Relaxed crystal structures

HfCuSi (Pnma), relaxed in PBEsol:
{"group": "Pnma", "cell": {"a": 6.378, "b": 3.869, "c": 7.181}, "sites": [["Hf", "4c", 0.0093, 0.25, 0.6928], ["Cu", "4c", 0.1708, 0.25, 0.0772], ["Si", "4c", 0.78, 0.25, 0.1013]]}

HfCuSi (I4/mmm), relaxed in r2SCAN:
{"group": "I4/mmm", "cell": {"a": 3.706, "c": 13.211}, "sites": [["Hf", "4e", 0, 0, 0.3281], ["Cu", "4c", 0, 0.5, 0], ["Si", "4e", 0, 0, 0.1219]]}

TaCuSi (I4/mmm), relaxed in r2SCAN:
{"group": "I4/mmm", "cell": {"a": 3.561, "c": 13.058}, "sites": [["Ta", "4e", 0, 0, 0.3204], ["Cu", "4c", 0, 0.5, 0], ["Si", "4e", 0, 0, 0.1228]]}

TaCuSi (P4/nmm), relaxed in r2SCAN:
{"group": "P4/nmm", "origin": 2, "cell": {"a": 3.548, "c": 6.564}, "sites": [["Ta", "2c", 0.25, 0.25, 0.3645], ["Cu", "2a", 0.75, 0.25, 0], ["Si", "2c", 0.25, 0.25, 0.7593]]}

TaCuSi (P-62m), relaxed in r2SCAN:
{"group": "P-62m", "cell": {"a": 6.267, "c": 3.672}, "sites": [["Ta", "3g", 0.5901, 0, 0.5], ["Cu", "3f", 0.2478, 0, 0], ["Si", "1b", 0, 0, 0.5], ["Si", "2c", "1/3", "2/3", 0]]}

TaCuSi (I4/mmm), relaxed in r2SCAN:
{"group": "I4/mmm", "cell": {"a": 3.555, "c": 26.165}, "sites": [["Ta", "4e", 0, 0, 0.1593], ["Ta", "4e", 0, 0, 0.41], ["Cu", "4c", 0, 0.5, 0], ["Cu", "4d", 0, 0.5, 0.25], ["Si", "4e", 0, 0, 0.0612], ["Si", "4e", 0, 0, 0.3105]]}
